Relaxed surfaces of KBaHg6 (P-6m2)

Miller indices refer to the conventional cell with roughly a = 7.3 Å, c = 5.5 Å. A slab's termination, or an adsorbate's site, needn't be the most stable one. Unless it was free, the lattice is the bulk crystal's, which may come from another functional.

A (0001) slab (2 Ba, 12 Hg and 2 K atoms), relaxed in r2SCAN with the first 8 atoms held:
16
Lattice="7.2277 0 0 -3.6138 6.2594 0 0 0 23.7672" pbc="T T F"
K 0 0 6.439
Hg 3.614 0.251 6.594
Hg 2.025 3.004 6.594
Hg 5.203 3.004 6.594
Hg 1.97 1.137 9.306
Hg 5.258 1.137 9.306
Hg 3.614 3.985 9.306
Ba 0 4.173 9.306
K 0 0 12.024
Hg 3.614 0.248 11.982
Hg 2.022 3.005 11.982
Hg 5.206 3.005 11.982
Ba 0 4.173 14.601
Hg 2.014 1.163 14.702
Hg 5.214 1.163 14.702
Hg 3.614 3.934 14.702

A (0001) slab with H2O added as an adsorbate (2 Ba, 2 H, 12 Hg, 2 K and 1 O atoms), relaxed in r2SCAN with the first 8 atoms held:
19
Lattice="7.2277 0 0 -3.6138 6.2594 0 0 0 23.7672" pbc="T T F"
K 0 0 6.439
Hg 3.614 0.251 6.594
Hg 2.025 3.004 6.594
Hg 5.203 3.004 6.594
Hg 1.97 1.137 9.306
Hg 5.258 1.137 9.306
Hg 3.614 3.985 9.306
Ba 0 4.173 9.306
Hg 3.614 0.257 11.959
Hg 2.003 3.022 12
Hg 5.225 3.022 12
K 3.614 6.257 12.027
Hg 2.065 1.184 14.663
Hg 5.162 1.184 14.663
Hg 3.614 3.932 14.74
Ba 0 4.208 14.713
H -0.763 2.223 17.072
H 0.763 2.223 17.072
O 0 2.82 17.115

A (0001) slab with H2O added as an adsorbate (2 Ba, 2 H, 12 Hg, 2 K and 1 O atoms), relaxed in r2SCAN with the first 8 atoms held:
19
Lattice="7.2277 0 0 -3.6138 6.2594 0 0 0 23.7672" pbc="T T F"
Hg 2.013 1.162 6.626
Hg 5.215 1.162 6.626
Hg 3.614 3.936 6.626
Ba 0 4.173 6.673
K 0 0 9.306
Hg 3.614 0.227 9.306
Hg 2.004 3.016 9.306
Hg 5.224 3.016 9.306
Hg 1.987 1.153 11.965
Hg 5.247 1.15 11.988
Hg 3.616 3.976 11.99
Ba -0.002 4.176 12.013
Hg 3.595 0.286 14.68
Hg 2.039 2.985 14.688
Hg 5.218 3.022 14.734
K 0.037 0.031 14.977
H 2.177 4.577 17.104
H 1.423 5.897 17.091
O 2.311 5.53 17.204
